Relaxed crystal structures

Na2SnTeO6 (P21/c), relaxed in r2SCAN+rVV10:
{"group": "P2_1/c", "cell": {"a": 5.384, "b": 5.468, "c": 9.38, "beta": 125.03}, "sites": [["Na", "4e", 0.2402, 0.0426, 0.7498], ["Sn", "2a", 0, 0, 0], ["Te", "2d", 0.5, 0, 0.5], ["O", "4e", 0.164, 0.1952, 0.4539], ["O", "4e", 0.2608, 0.7116, 0.4519], ["O", "4e", 0.3503, 0.0261, 0.2588]]}

PbMg2SnO6 (R-3), relaxed in r2SCAN+rVV10:
{"group": "R-3", "cell": {"a": 5.34, "c": 28.258}, "sites": [["Mg", "6c", 0, 0, 0.1776], ["Mg", "6c", 0, 0, 0.6777], ["Sn", "6c", 0, 0, 0.0722], ["Pb", "6c", 0, 0, 0.5714], ["O", "18f", 0.7153, 1.0128, 0.1247], ["O", "18f", 0.6902, 0.992, 0.6257]]}

PbZn2SnO6 (R-3), relaxed in r2SCAN+rVV10:
{"group": "R-3", "cell": {"a": 5.373, "c": 28.101}, "sites": [["Zn", "6c", 0, 0, 0.1811], ["Zn", "6c", 0, 0, 0.6817], ["Sn", "6c", 0, 0, 0.0729], ["Pb", "6c", 0, 0, 0.5722], ["O", "18f", 0.7134, 1.0105, 0.1246], ["O", "18f", 0.6875, 0.9916, 0.6255]]}

Li2SnPoO6 (Pnn2), relaxed in r2SCAN:
{"group": "Pnn2", "cell": {"a": 5.34, "b": 4.976, "c": 8.756}, "sites": [["Li", "2a", 0, 0, 0.73], ["Li", "2b", 0, 0.5, 0.8412], ["Sn", "2a", 0, 0, 0.134], ["Po", "2b", 0, 0.5, 0.4438], ["O", "4c", 0.1688, 0.2537, 0.288], ["O", "4c", 0.1745, 0.2115, 0.9541], ["O", "4c", 0.6698, 0.2095, 0.1205]]}

Li2SnPoO6 (Pnn2), relaxed in r2SCAN+rVV10:
{"group": "Pnn2", "cell": {"a": 5.324, "b": 4.935, "c": 8.736}, "sites": [["Li", "2a", 0, 0, 0.73], ["Li", "2b", 0, 0.5, 0.8378], ["Sn", "2a", 0, 0, 0.132], ["Po", "2b", 0, 0.5, 0.4421], ["O", "4c", 0.1708, 0.2537, 0.2861], ["O", "4c", 0.1742, 0.2136, 0.9521], ["O", "4c", 0.6696, 0.2116, 0.1188]]}

PbZn4Sn3O12 (R3), relaxed in r2SCAN+rVV10:
{"group": "R3", "cell": {"a": 5.298, "c": 28.14}, "sites": [["Zn", "3a", 0, 0, 0.143], ["Zn", "3a", 0, 0, 0.3944], ["Zn", "3a", 0, 0, 0.6417], ["Zn", "3a", 0, 0, 0.8928], ["Pb", "3a", 0, 0, 0.0028], ["Sn", "3a", 0, 0, 0.2499], ["Sn", "3a", 0, 0, 0.5015], ["Sn", "3a", 0, 0, 0.7526], ["O", "9b", 0.9651, 0.6238, 0.0362], ["O", "9b", 0.9652, 0.6413, 0.5347], ["O", "9b", 0.3541, 0.028, 0.2833], ["O", "9b", 0.3589, 0.0348, 0.786]]}

Li2SnPoO6 (R3), relaxed in r2SCAN+rVV10:
{"group": "R3", "cell": {"a": 5.207, "c": 13.931}, "sites": [["Li", "3a", 0, 0, 0.286], ["Li", "3a", 0, 0, 0.788], ["Sn", "3a", 0, 0, 0.0009], ["Po", "3a", 0, 0, 0.4983], ["O", "9b", 0.0311, 0.3571, 0.0707], ["O", "9b", 0.6464, 0.9677, 0.5705]]}

PbZn4Sn3O12 (R3c), relaxed in r2SCAN+rVV10:
{"group": "R3c", "cell": {"a": 10.6, "c": 14.054}, "sites": [["Pb", "6a", 0, 0, 0.0038], ["Sn", "18b", 0.4987, -0.0015, 0.0002], ["Zn", "6a", 0, 0, 0.2824], ["Zn", "18b", 0.5022, 0.0011, 0.2836], ["O", "18b", 0.9818, 0.8112, 0.0688], ["O", "18b", 0.4857, 0.8222, 0.0655], ["O", "18b", 0.9821, 0.3201, 0.0684], ["O", "18b", 0.484, 0.3222, 0.0677]]}

PbZn4Sn3O12 (P1), relaxed in r2SCAN+rVV10:
{"group": "P1", "cell": {"a": 11.193, "b": 5.595, "c": 5.591, "alpha": 56.54, "beta": 56.58, "gamma": 56.52}, "sites": [["Pb", "1a", 0.001, 0.002, 0.002], ["Sn", "1a", 0.4981, -0.0037, 0.0008], ["Sn", "1a", 0.2524, 0.4958, 0.4954], ["Sn", "1a", 0.7448, 0.4985, 0.5029], ["Zn", "1a", 0.1405, 0.2811, 0.2773], ["Zn", "1a", 0.6387, 0.2772, 0.2859], ["Zn", "1a", 0.3936, 0.7804, 0.7751], ["Zn", "1a", 0.8882, 0.7823, 0.792], ["O", "1a", 0.052, 0.4093, 0.6853], ["O", "1a", 0.5488, 0.3867, 0.7142], ["O", "1a", 0.2061, 0.6889, 0.0965], ["O", "1a", 0.6923, 0.7074, 0.1077], ["O", "1a", 0.3556, 0.1005, 0.3901], ["O", "1a", 0.8421, 0.1002, 0.4104], ["O", "1a", 0.1057, 0.8905, 0.5877], ["O", "1a", 0.6017, 0.8873, 0.6074], ["O", "1a", 0.4456, 0.6015, 0.2131], ["O", "1a", 0.9432, 0.5885, 0.2068], ["O", "1a", 0.3011, 0.2049, 0.8891], ["O", "1a", 0.7943, 0.2098, 0.8937]]}
